Relaxed structures from a DFT study of interstitial N at the 1/2⟨110⟩ edge dislocation in Ni (Fm-3m)

They can include metastable forms and reference structures, such as a clean host or a free molecule. Learned potentials proposed many of the starting structures, and made any amorphous part.

The defect in the dipole's cell (NNi744, net moment 475.8 μB), relaxed in RPBE with the first 496 atoms held:
745
Lattice="39.1815 0 0 0.065 24.6281 2.177 0 0 8.7077" pbc="T T T"
Ni 5.108 1.244 0.644
Ni 7.734 1.296 0.631
Ni 10.379 1.299 0.629
Ni 13.014 1.258 0.639
Ni 28.683 6.847 0.636
Ni 23.668 6.92 0.636
Ni 26.174 6.865 0.636
Ni 31.193 6.863 0.636
Ni 33.701 6.915 0.635
Ni 21.172 7.009 0.636
Ni 36.202 7.001 0.634
Ni 18.698 7.128 0.649
Ni 38.684 7.111 0.64
Ni 33.866 0.796 0.716
Ni 36.464 0.9 0.699
Ni 39.068 1.021 0.682
Ni 2.495 1.144 0.663
Ni 15.633 1.165 0.658
Ni 1.95 7.242 0.672
Ni 16.267 7.271 0.694
Ni 4.35 7.377 0.751
Ni 13.881 7.39 0.792
Ni 6.726 7.414 0.866
Ni 9.112 7.386 0.933
Ni 11.504 7.396 0.901
Ni 17.029 3.124 1.344
Ni 3.725 3.226 1.322
Ni 14.4 3.247 1.309
Ni 6.372 3.305 1.284
Ni 9.052 3.316 1.261
Ni 11.738 3.307 1.273
Ni 32.53 2.794 1.404
Ni 35.106 2.874 1.392
Ni 37.691 2.981 1.375
Ni 1.107 3.103 1.352
Ni 24.971 8.947 1.364
Ni 27.45 8.913 1.356
Ni 29.931 8.911 1.356
Ni 32.411 8.943 1.363
Ni 22.498 9.021 1.375
Ni 34.887 9.013 1.372
Ni 20.04 9.131 1.393
Ni 37.35 9.117 1.386
Ni 0.614 9.246 1.412
Ni 17.6 9.268 1.424
Ni 34.765 15.207 1.408
Ni 3.046 9.382 1.454
Ni 15.171 9.404 1.471
Ni 5.475 9.473 1.51
Ni 12.743 9.474 1.529
Ni 37.196 15.342 1.452
Ni 0.458 15.472 1.48
Ni 2.919 15.581 1.495
Ni 15.308 15.595 1.495
Ni 5.393 15.655 1.505
Ni 7.874 15.692 1.512
Ni 10.355 15.694 1.513
Ni 12.835 15.663 1.506
Ni 7.901 9.487 1.557
Ni 10.321 9.48 1.565
Ni 7.706 5.32 1.839
Ni 10.4 5.315 1.826
Ni 4.979 5.29 1.928
Ni 13.115 5.297 1.888
Ni 18.449 5.08 2.047
Ni 2.304 5.186 2.016
Ni 15.824 5.208 1.991
Ni 31.219 4.811 2.102
Ni 33.765 4.868 2.095
Ni 36.318 4.956 2.081
Ni 38.884 5.065 2.058
Ni 28.695 10.974 2.074
Ni 31.156 10.986 2.083
Ni 33.618 11.035 2.101
Ni 36.073 11.129 2.122
Ni 38.519 11.255 2.146
Ni 6.521 23.87 2.143
Ni 9.123 23.899 2.14
Ni 11.729 23.88 2.143
Ni 18.88 11.273 2.152
Ni 1.777 11.389 2.175
Ni 16.441 11.41 2.183
Ni 4.22 11.498 2.208
Ni 13.998 11.509 2.219
Ni 6.668 11.551 2.242
Ni 35.863 17.345 2.189
Ni 38.304 17.478 2.225
Ni 1.602 17.592 2.234
Ni 4.101 17.68 2.233
Ni 6.608 17.737 2.232
Ni 11.627 17.743 2.233
Ni 14.134 17.693 2.233
Ni 9.118 17.758 2.233
Ni 35.293 23.446 2.207
Ni 37.903 23.568 2.189
Ni 1.325 23.69 2.171
Ni 3.924 23.797 2.155
Ni 14.329 23.814 2.152
Ni 9.111 11.559 2.261
Ni 11.552 11.55 2.251
Ni 1.19 1.083 2.85
Ni 3.801 1.199 2.83
Ni 14.324 1.217 2.825
Ni 6.419 1.277 2.813
Ni 9.055 1.302 2.806
Ni 11.7 1.285 2.81
Ni 29.938 6.85 2.813
Ni 24.92 6.888 2.813
Ni 27.428 6.852 2.813
Ni 32.447 6.885 2.813
Ni 22.418 6.961 2.812
Ni 34.953 6.954 2.812
Ni 19.931 7.065 2.817
Ni 37.446 7.053 2.812
Ni 0.732 7.174 2.829
Ni 17.476 7.196 2.843
Ni 32.365 13.067 2.815
Ni 34.812 13.142 2.85
Ni 35.164 0.845 2.885
Ni 37.765 0.959 2.868
Ni 3.156 7.313 2.882
Ni 15.07 7.342 2.914
Ni 37.253 13.266 2.881
Ni 0.512 13.399 2.909
Ni 2.961 13.516 2.931
Ni 15.26 13.531 2.935
Ni 5.305 19.762 2.947
Ni 7.85 19.805 2.942
Ni 10.393 19.809 2.942
Ni 12.938 19.773 2.947
Ni 5.539 7.412 2.986
Ni 12.693 7.405 3.028
Ni 5.42 13.593 2.951
Ni 7.882 13.627 2.967
Ni 10.342 13.628 2.97
Ni 12.802 13.6 2.956
Ni 36.792 19.465 3.01
Ni 0.195 19.583 2.977
Ni 2.755 19.685 2.958
Ni 7.917 7.398 3.088
Ni 10.31 7.385 3.107
Ni 7.709 3.316 3.446
Ni 10.396 3.313 3.439
Ni 38.988 3.041 3.541
Ni 2.413 3.166 3.515
Ni 15.718 3.189 3.505
Ni 5.044 3.275 3.48
Ni 13.074 3.287 3.467
Ni 26.21 8.926 3.536
Ni 28.69 8.908 3.532
Ni 31.171 8.923 3.536
Ni 23.733 8.979 3.546
Ni 33.65 8.973 3.544
Ni 33.817 2.83 3.576
Ni 36.397 2.925 3.561
Ni 21.267 9.072 3.56
Ni 36.121 9.061 3.555
Ni 18.818 9.197 3.583
Ni 38.576 9.179 3.574
Ni 1.832 9.315 3.608
Ni 16.385 9.34 3.623
Ni 33.551 15.156 3.557
Ni 35.98 15.273 3.609
Ni 38.416 15.409 3.645
Ni 3.975 21.765 3.647
Ni 6.55 21.832 3.638
Ni 11.697 21.841 3.638
Ni 14.274 21.78 3.647
Ni 9.123 21.859 3.636
Ni 4.26 9.437 3.658
Ni 13.957 9.45 3.677
Ni 6.689 9.487 3.714
Ni 9.111 9.482 3.743
Ni 11.531 9.481 3.729
Ni 1.686 15.53 3.666
Ni 4.155 15.623 3.677
Ni 14.072 15.634 3.678
Ni 6.633 15.678 3.686
Ni 9.115 15.697 3.69
Ni 11.595 15.683 3.687
Ni 35.373 21.423 3.711
Ni 37.983 21.548 3.684
Ni 1.394 21.666 3.663
Ni 9.055 5.318 4.001
Ni 11.751 5.312 4.023
Ni 6.346 5.315 4.052
Ni 14.48 5.262 4.12
Ni 19.742 5.019 4.241
Ni 37.598 5.008 4.248
Ni 0.997 5.125 4.218
Ni 17.145 5.144 4.201
Ni 3.63 5.245 4.156
Ni 29.947 4.797 4.28
Ni 32.491 4.835 4.277
Ni 35.04 4.909 4.266
Ni 29.926 10.977 4.254
Ni 32.387 11.005 4.269
Ni 34.847 11.077 4.288
Ni 20.1 11.204 4.315
Ni 37.297 11.19 4.31
Ni 0.557 11.322 4.337
Ni 17.661 11.343 4.344
Ni 34.66 17.274 4.329
Ni 2.625 23.747 4.339
Ni 5.222 23.839 4.325
Ni 7.821 23.89 4.318
Ni 10.426 23.895 4.318
Ni 13.029 23.852 4.323
Ni 2.998 11.449 4.368
Ni 5.444 11.532 4.402
Ni 12.774 11.536 4.413
Ni 15.22 11.467 4.377
Ni 7.89 11.559 4.431
Ni 10.331 11.557 4.436
Ni 37.078 17.414 4.389
Ni 0.359 17.538 4.409
Ni 2.849 17.64 4.411
Ni 5.354 17.713 4.409
Ni 12.881 17.723 4.41
Ni 7.863 17.752 4.409
Ni 10.373 17.755 4.41
Ni 36.598 23.506 4.375
Ni 39.206 23.63 4.357
Ni 39.068 1.021 5.036
Ni 2.495 1.144 5.017
Ni 5.109 1.244 4.998
Ni 15.633 1.165 5.012
Ni 7.734 1.296 4.985
Ni 10.379 1.299 4.983
Ni 13.014 1.258 4.993
Ni 28.683 6.847 4.99
Ni 23.668 6.92 4.989
Ni 26.174 6.865 4.99
Ni 31.193 6.863 4.99
Ni 33.701 6.915 4.989
Ni 21.172 7.009 4.99
Ni 36.202 7.001 4.988
Ni 18.698 7.128 5.003
Ni 38.684 7.111 4.994
Ni 1.95 7.242 5.026
Ni 16.267 7.271 5.048
Ni 33.589 13.097 5.01
Ni 36.033 13.2 5.043
Ni 33.866 0.796 5.069
Ni 36.464 0.9 5.053
Ni 4.35 7.376 5.105
Ni 13.881 7.39 5.146
Ni 38.473 13.333 5.073
Ni 1.735 13.461 5.097
Ni 16.486 13.479 5.1
Ni 4.189 13.56 5.118
Ni 6.651 13.615 5.137
Ni 9.112 13.63 5.148
Ni 11.572 13.618 5.142
Ni 14.032 13.571 5.123
Ni 1.477 19.636 5.143
Ni 4.031 19.727 5.128
Ni 14.212 19.741 5.128
Ni 6.578 19.788 5.12
Ni 9.122 19.812 5.119
Ni 11.665 19.796 5.121
Ni 6.726 7.414 5.22
Ni 35.48 19.403 5.214
Ni 38.089 19.525 5.168
Ni 9.112 7.386 5.287
Ni 11.504 7.395 5.255
Ni 6.372 3.305 5.638
Ni 9.051 3.316 5.615
Ni 11.738 3.307 5.626
Ni 35.106 2.874 5.746
Ni 37.691 2.981 5.728
Ni 1.107 3.103 5.706
Ni 17.029 3.124 5.698
Ni 3.725 3.226 5.675
Ni 14.4 3.247 5.663
Ni 24.971 8.947 5.717
Ni 27.45 8.913 5.71
Ni 29.931 8.911 5.71
Ni 32.411 8.943 5.716
Ni 22.498 9.021 5.729
Ni 34.887 9.013 5.726
Ni 20.04 9.131 5.746
Ni 37.35 9.117 5.739
Ni 32.53 2.794 5.758
Ni 0.614 9.246 5.765
Ni 17.6 9.268 5.778
Ni 3.046 9.382 5.808
Ni 15.171 9.404 5.825
Ni 34.765 15.207 5.761
Ni 37.196 15.342 5.806
Ni 0.458 15.472 5.834
Ni 2.919 15.581 5.849
Ni 15.308 15.595 5.849
Ni 0.1 21.609 5.85
Ni 2.686 21.719 5.832
Ni 5.263 21.803 5.819
Ni 12.985 21.815 5.818
Ni 7.837 21.851 5.813
Ni 10.41 21.855 5.814
Ni 5.475 9.473 5.864
Ni 7.901 9.487 5.911
Ni 10.321 9.48 5.919
Ni 12.743 9.474 5.883
Ni 5.393 15.655 5.858
Ni 7.874 15.692 5.866
Ni 10.355 15.694 5.867
Ni 12.835 15.663 5.86
Ni 36.681 21.485 5.874
Ni 7.706 5.32 6.193
Ni 10.4 5.315 6.18
Ni 13.115 5.297 6.241
Ni 15.824 5.208 6.345
Ni 4.98 5.29 6.282
Ni 33.765 4.868 6.449
Ni 36.318 4.956 6.435
Ni 18.449 5.08 6.401
Ni 38.884 5.065 6.412
Ni 2.304 5.186 6.37
Ni 28.695 10.974 6.428
Ni 31.156 10.986 6.437
Ni 31.219 4.811 6.456
Ni 33.618 11.035 6.455
Ni 36.073 11.129 6.476
Ni 18.88 11.273 6.506
Ni 38.519 11.255 6.5
Ni 1.777 11.389 6.529
Ni 16.441 11.41 6.537
Ni 35.863 17.345 6.543
Ni 37.903 23.568 6.542
Ni 1.325 23.69 6.525
Ni 3.924 23.797 6.508
Ni 14.329 23.814 6.506
Ni 6.521 23.87 6.497
Ni 9.123 23.899 6.494
Ni 11.729 23.88 6.496
Ni 4.22 11.498 6.562
Ni 13.998 11.509 6.572
Ni 6.668 11.551 6.596
Ni 9.111 11.559 6.614
Ni 11.552 11.55 6.605
Ni 38.304 17.478 6.579
Ni 1.602 17.592 6.588
Ni 4.101 17.68 6.587
Ni 6.608 17.737 6.586
Ni 11.627 17.743 6.587
Ni 14.134 17.693 6.587
Ni 9.118 17.758 6.587
Ni 35.293 23.446 6.561
Ni 35.164 0.845 7.239
Ni 37.765 0.959 7.222
Ni 1.19 1.083 7.204
Ni 3.801 1.199 7.184
Ni 14.324 1.217 7.179
Ni 6.419 1.277 7.167
Ni 9.056 1.302 7.16
Ni 11.699 1.285 7.164
Ni 29.938 6.85 7.167
Ni 24.92 6.888 7.167
Ni 27.428 6.852 7.167
Ni 32.447 6.885 7.167
Ni 22.418 6.961 7.166
Ni 34.953 6.954 7.166
Ni 19.931 7.065 7.171
Ni 37.446 7.053 7.167
Ni 0.732 7.174 7.183
Ni 17.476 7.196 7.197
Ni 3.156 7.313 7.236
Ni 32.365 13.067 7.169
Ni 34.812 13.142 7.204
Ni 37.253 13.266 7.235
Ni 15.07 7.342 7.268
Ni 5.539 7.412 7.34
Ni 0.512 13.399 7.263
Ni 2.961 13.516 7.285
Ni 15.26 13.531 7.289
Ni 5.42 13.593 7.305
Ni 7.882 13.627 7.321
Ni 10.342 13.628 7.324
Ni 12.802 13.6 7.31
Ni 0.195 19.583 7.331
Ni 2.755 19.685 7.312
Ni 5.305 19.762 7.3
Ni 7.85 19.805 7.296
Ni 10.393 19.809 7.296
Ni 12.938 19.773 7.301
Ni 7.917 7.398 7.442
Ni 12.694 7.405 7.382
Ni 36.792 19.465 7.364
Ni 10.31 7.385 7.461
Ni 5.044 3.275 7.834
Ni 7.709 3.316 7.8
Ni 10.396 3.314 7.793
Ni 13.074 3.287 7.821
Ni 33.817 2.83 7.93
Ni 36.397 2.925 7.915
Ni 38.988 3.041 7.895
Ni 2.413 3.167 7.869
Ni 15.718 3.19 7.859
Ni 26.21 8.926 7.89
Ni 28.69 8.908 7.886
Ni 31.171 8.923 7.89
Ni 23.733 8.979 7.9
Ni 33.65 8.973 7.898
Ni 21.267 9.072 7.914
Ni 36.121 9.061 7.909
Ni 18.818 9.197 7.937
Ni 38.576 9.179 7.928
Ni 33.551 15.156 7.911
Ni 1.832 9.315 7.962
Ni 16.385 9.34 7.977
Ni 4.26 9.437 8.012
Ni 13.957 9.45 8.031
Ni 35.98 15.273 7.963
Ni 38.416 15.409 7.999
Ni 1.686 15.53 8.02
Ni 4.155 15.623 8.031
Ni 14.072 15.634 8.032
Ni 6.633 15.678 8.04
Ni 9.115 15.697 8.045
Ni 11.595 15.683 8.042
Ni 37.984 21.548 8.038
Ni 1.394 21.666 8.017
Ni 3.975 21.765 8.001
Ni 6.55 21.832 7.992
Ni 11.697 21.841 7.992
Ni 14.274 21.78 8.001
Ni 9.123 21.859 7.99
Ni 6.689 9.487 8.068
Ni 9.111 9.482 8.098
Ni 11.531 9.481 8.083
Ni 35.373 21.423 8.065
Ni 6.346 5.315 8.406
Ni 9.054 5.318 8.355
Ni 11.751 5.312 8.377
Ni 3.63 5.245 8.51
Ni 14.48 5.262 8.474
Ni 29.947 4.797 8.635
Ni 32.491 4.835 8.631
Ni 35.04 4.909 8.62
Ni 19.742 5.019 8.595
Ni 37.598 5.008 8.602
Ni 0.997 5.125 8.572
Ni 17.145 5.144 8.556
Ni 29.926 10.976 8.608
Ni 32.387 11.005 8.623
Ni 34.847 11.077 8.642
Ni 20.1 11.204 8.669
Ni 37.297 11.19 8.664
Ni 0.557 11.322 8.691
Ni 17.661 11.343 8.698
Ni 2.998 11.449 8.722
Ni 15.22 11.467 8.731
Ni 34.66 17.274 8.683
Ni 37.078 17.414 8.743
Ni 36.598 23.506 8.729
Ni 39.206 23.63 8.711
Ni 2.625 23.747 8.694
Ni 5.222 23.839 8.679
Ni 7.821 23.89 8.672
Ni 10.426 23.895 8.672
Ni 13.029 23.852 8.677
Ni 5.444 11.532 8.757
Ni 12.774 11.536 8.767
Ni 7.89 11.559 8.785
Ni 10.331 11.557 8.79
Ni 0.359 17.538 8.763
Ni 2.85 17.64 8.765
Ni 5.354 17.713 8.763
Ni 12.881 17.723 8.764
Ni 7.863 17.752 8.763
Ni 10.373 17.755 8.764
Ni 33.589 13.097 9.364
Ni 36.033 13.2 9.397
Ni 38.473 13.333 9.427
Ni 1.735 13.461 9.452
Ni 16.486 13.479 9.454
Ni 4.189 13.56 9.472
Ni 6.651 13.615 9.491
Ni 9.112 13.63 9.502
Ni 11.572 13.618 9.496
Ni 14.032 13.571 9.477
Ni 38.089 19.525 9.522
Ni 1.477 19.636 9.497
Ni 4.031 19.727 9.482
Ni 14.212 19.741 9.482
Ni 6.578 19.788 9.475
Ni 9.121 19.812 9.473
Ni 11.665 19.796 9.475
Ni 35.48 19.403 9.569
Ni 36.681 21.485 10.228
Ni 0.1 21.609 10.204
Ni 2.686 21.719 10.186
Ni 5.263 21.803 10.173
Ni 12.985 21.815 10.173
Ni 7.837 21.851 10.168
Ni 10.41 21.855 10.168
Ni 26.07 0.74 0.722
Ni 28.669 0.709 0.725
Ni 31.272 0.732 0.726
Ni 23.455 0.812 0.709
Ni 20.855 0.915 0.693
Ni 18.246 1.042 0.677
Ni 25.072 15.111 1.347
Ni 24.808 2.801 1.398
Ni 27.385 2.757 1.407
Ni 29.956 2.753 1.408
Ni 22.226 2.885 1.387
Ni 19.636 2.996 1.368
Ni 32.337 15.125 1.352
Ni 22.636 15.198 1.406
Ni 20.21 15.356 1.451
Ni 17.768 15.488 1.479
Ni 28.707 17.209 1.939
Ni 26.318 17.19 1.974
Ni 31.093 17.187 1.995
Ni 26.131 4.815 2.1
Ni 28.676 4.795 2.103
Ni 23.583 4.873 2.091
Ni 21.026 4.966 2.075
Ni 23.775 11.037 2.104
Ni 26.235 10.987 2.084
Ni 21.321 11.138 2.126
Ni 23.938 17.155 2.102
Ni 33.467 17.216 2.105
Ni 21.55 17.356 2.188
Ni 19.106 17.493 2.222
Ni 16.629 17.607 2.231
Ni 27.419 23.309 2.236
Ni 30.064 23.312 2.239
Ni 24.78 23.407 2.22
Ni 32.685 23.354 2.228
Ni 22.146 23.46 2.202
Ni 19.53 23.588 2.186
Ni 16.926 23.712 2.169
N 24.699 20.286 2.362
Ni 16.938 1.106 2.846
Ni 27.478 13.047 2.789
Ni 29.919 13.044 2.789
Ni 25.034 13.065 2.817
Ni 27.372 0.721 2.904
Ni 29.977 0.719 2.906
Ni 24.761 0.763 2.887
Ni 32.571 0.76 2.9
Ni 22.154 0.86 2.88
Ni 19.548 0.98 2.864
Ni 22.587 13.143 2.853
Ni 20.148 13.279 2.883
Ni 17.709 13.417 2.911
Ni 20.607 19.479 3.002
Ni 18.034 19.6 2.972
Ni 15.483 19.701 2.956
Ni 23.235 19.323 3.086
Ni 34.155 19.347 3.075
Ni 26.068 19.284 3.207
Ni 28.762 19.283 3.223
Ni 31.449 19.285 3.176
Ni 18.334 3.061 3.535
Ni 26.28 15.124 3.5
Ni 28.7 15.12 3.479
Ni 31.122 15.114 3.503
Ni 28.672 2.75 3.585
Ni 23.519 2.835 3.57
Ni 26.095 2.77 3.58
Ni 31.245 2.77 3.585
Ni 20.933 2.938 3.555
Ni 23.852 15.147 3.563
Ni 21.425 15.279 3.608
Ni 18.991 15.425 3.644
Ni 16.539 15.546 3.665
Ni 32.749 21.323 3.748
Ni 21.999 21.45 3.728
Ni 19.43 21.568 3.682
Ni 16.848 21.686 3.663
Ni 27.469 21.309 3.807
Ni 30.097 21.291 3.78
Ni 24.725 21.383 3.847
Ni 27.505 17.225 4.121
Ni 29.9 17.203 4.131
Ni 25.12 17.196 4.217
Ni 32.279 17.187 4.226
Ni 24.858 4.839 4.273
Ni 27.403 4.799 4.279
Ni 22.307 4.915 4.261
Ni 25.004 11.008 4.271
Ni 27.465 10.978 4.254
Ni 22.547 11.083 4.292
Ni 22.743 17.264 4.334
Ni 15.626 23.767 4.337
Ni 20.331 17.428 4.386
Ni 17.87 17.553 4.405
Ni 15.382 17.653 4.409
Ni 26.122 23.342 4.409
Ni 28.755 23.317 4.421
Ni 31.379 23.328 4.413
Ni 23.44 23.415 4.386
Ni 33.99 23.396 4.396
Ni 20.828 23.53 4.374
Ni 18.225 23.653 4.356
Ni 20.855 0.913 5.048
Ni 18.245 1.042 5.032
Ni 28.699 13.044 4.961
Ni 31.142 13.05 4.976
Ni 23.81 13.097 5.013
Ni 26.257 13.055 4.976
Ni 21.367 13.208 5.045
Ni 26.06 0.727 5.07
Ni 28.672 0.71 5.082
Ni 31.274 0.733 5.081
Ni 23.462 0.799 5.06
Ni 18.929 13.35 5.075
Ni 16.759 19.653 5.14
Ni 21.922 19.409 5.205
Ni 19.319 19.541 5.16
Ni 32.805 19.306 5.303
Ni 24.694 19.298 5.407
Ni 27.414 19.29 5.407
Ni 30.097 19.282 5.384
Ni 22.229 2.881 5.739
Ni 19.636 2.996 5.723
Ni 25.068 15.129 5.705
Ni 27.492 15.122 5.659
Ni 29.912 15.115 5.662
Ni 32.336 15.125 5.705
Ni 24.808 2.797 5.752
Ni 27.382 2.751 5.759
Ni 29.957 2.753 5.763
Ni 22.637 15.207 5.765
Ni 20.21 15.355 5.805
Ni 17.767 15.488 5.833
Ni 18.141 21.629 5.85
Ni 15.56 21.737 5.831
Ni 31.424 21.298 5.944
Ni 23.346 21.364 5.903
Ni 34.065 21.366 5.905
Ni 20.733 21.502 5.876
Ni 26.094 21.302 5.959
Ni 28.763 21.293 5.97
Ni 26.314 17.205 6.331
Ni 28.706 17.213 6.288
Ni 31.091 17.189 6.348
Ni 23.583 4.873 6.444
Ni 21.027 4.964 6.429
Ni 26.234 10.987 6.437
Ni 26.131 4.814 6.453
Ni 28.675 4.793 6.457
Ni 23.774 11.038 6.458
Ni 21.321 11.139 6.48
Ni 23.933 17.209 6.456
Ni 33.467 17.216 6.459
Ni 21.544 17.354 6.543
Ni 19.529 23.588 6.542
Ni 16.926 23.712 6.523
Ni 19.103 17.492 6.574
Ni 16.628 17.607 6.584
Ni 24.772 23.348 6.551
Ni 27.426 23.315 6.592
Ni 30.066 23.314 6.597
Ni 32.685 23.354 6.582
Ni 22.144 23.459 6.556
Ni 27.481 13.041 7.141
Ni 29.921 13.042 7.142
Ni 24.762 0.765 7.241
Ni 22.161 0.853 7.23
Ni 19.552 0.976 7.217
Ni 16.939 1.105 7.2
Ni 22.587 13.145 7.206
Ni 25.034 13.065 7.169
Ni 20.148 13.28 7.237
Ni 27.362 0.71 7.251
Ni 29.972 0.714 7.258
Ni 32.57 0.76 7.254
Ni 17.709 13.417 7.265
Ni 20.601 19.479 7.347
Ni 18.034 19.6 7.325
Ni 15.483 19.701 7.31
Ni 23.217 19.348 7.404
Ni 34.155 19.347 7.429
Ni 31.449 19.286 7.528
Ni 26.072 19.285 7.57
Ni 28.763 19.283 7.57
Ni 26.288 15.103 7.849
Ni 28.705 15.115 7.831
Ni 28.669 2.746 7.937
Ni 23.519 2.837 7.923
Ni 26.096 2.771 7.933
Ni 31.243 2.769 7.938
Ni 20.934 2.936 7.908
Ni 18.335 3.06 7.888
Ni 23.852 15.148 7.911
Ni 31.124 15.114 7.857
Ni 21.426 15.283 7.963
Ni 18.991 15.424 7.998
Ni 16.54 15.546 8.018
Ni 24.696 21.321 8.026
Ni 19.436 21.568 8.037
Ni 16.849 21.686 8.016
Ni 27.418 21.289 8.134
Ni 30.094 21.29 8.135
Ni 32.748 21.323 8.101
Ni 22.044 21.435 8.061
Ni 27.511 17.204 8.471
Ni 29.902 17.203 8.486
Ni 24.858 4.84 8.627
Ni 27.404 4.799 8.632
Ni 22.306 4.915 8.615
Ni 25.004 11.005 8.624
Ni 27.466 10.975 8.607
Ni 22.546 11.082 8.645
Ni 25.14 17.149 8.553
Ni 32.279 17.187 8.579
Ni 22.757 17.282 8.686
Ni 20.331 17.425 8.739
Ni 26.084 23.317 8.747
Ni 23.467 23.397 8.735
Ni 33.99 23.396 8.749
Ni 20.84 23.521 8.726
Ni 18.228 23.651 8.709
Ni 15.627 23.767 8.691
Ni 17.87 17.552 8.758
Ni 15.382 17.653 8.763
Ni 28.74 23.305 8.772
Ni 31.377 23.326 8.767
Ni 26.259 13.045 9.329
Ni 28.7 13.042 9.315
Ni 31.142 13.049 9.331
Ni 23.81 13.092 9.365
Ni 21.366 13.207 9.398
Ni 18.929 13.35 9.428
Ni 21.855 19.399 9.529
Ni 19.309 19.541 9.514
Ni 16.756 19.653 9.493
Ni 24.557 19.238 9.555
Ni 27.477 19.267 9.736
Ni 30.105 19.282 9.738
Ni 32.806 19.306 9.656
Ni 27.494 15.114 10.013
Ni 29.913 15.113 10.016
Ni 23.352 21.385 10.246
Ni 20.733 21.503 10.225
Ni 18.139 21.629 10.203
Ni 15.56 21.737 10.185
Ni 26.084 21.299 10.268
Ni 28.76 21.292 10.316
Ni 31.426 21.299 10.298
Ni 34.064 21.367 10.259
